Relaxed structures: TiNbO4

The outermost plane of O on both faces of a (110) film of TiNbO4 was replaced by S or Se. The film has 18 atoms in its cell. They relaxed, at the in-plane lattice that an earlier step gave it.

A (110) film of TiNbO4, about 7 Å thick ({100} on the underlying tetragonal axes), relaxed in PBEsol:
18
Lattice="5.5787 -0.0003 0 -2.3994 5.0364 0 0 0 19.5946" pbc="T T F"
O 2.283 0.347 6.482
O 3.921 2.81 6.459
Ti 3.618 1.241 7.479
Nb -0.482 3.85 7.502
O -0.202 1.908 8.219
O 1.355 4.402 8.23
O 2.578 1.918 8.81
O -1.539 4.481 8.885
Nb 0.883 1.398 9.797
Ti 2.297 3.639 9.797
O 4.707 0.537 10.71
O 0.623 3.152 10.785
O 1.809 0.638 11.376
O 3.391 3.117 11.365
Nb 3.683 1.22 12.093
Ti -0.435 3.8 12.115
O -0.668 2.21 13.112
O 0.85 4.748 13.136

A (110) film of TiNbO4, about 7 Å thick ({100} on the underlying tetragonal axes), with S for the outermost O, relaxed in PBEsol:
18
Lattice="5.5787 -0.0003 0 -2.3994 5.0364 0 0 0 19.6749" pbc="T T F"
S 4.071 2.682 5.831
S 1.896 0.611 6.094
Ti 3.641 1.205 7.571
Nb -0.461 3.877 7.566
O 1.355 4.394 8.233
O -0.277 1.929 8.368
O 2.585 1.985 8.871
O -1.593 4.468 8.948
Nb 0.875 1.387 9.837
Ti 2.309 3.658 9.837
O 4.719 0.483 10.727
O 0.68 3.188 10.804
O 1.861 0.579 11.307
O 3.384 3.113 11.442
Nb 3.698 1.251 12.109
Ti -0.478 3.805 12.104
S -0.264 1.974 13.581
S 0.67 4.829 13.844

A (110) film of TiNbO4, about 7 Å thick ({100} on the underlying tetragonal axes), with Se for the outermost O, relaxed in PBEsol:
18
Lattice="5.5787 -0.0003 0 -2.3994 5.0364 0 0 0 19.6749" pbc="T T F"
Se 4.073 2.63 5.657
Se 1.773 0.67 5.958
Ti 3.651 1.203 7.589
Nb -0.464 3.903 7.568
O 1.338 4.402 8.248
O -0.284 1.963 8.374
O 2.584 2.01 8.861
O -1.611 4.48 8.948
Nb 0.868 1.375 9.837
Ti 2.305 3.651 9.837
O 4.737 0.472 10.727
O 0.704 3.197 10.814
O 1.895 0.588 11.301
O 3.399 3.101 11.427
Nb 3.724 1.259 12.107
Ti -0.484 3.813 12.086
Se -0.158 1.889 13.717
Se 0.623 4.808 14.018
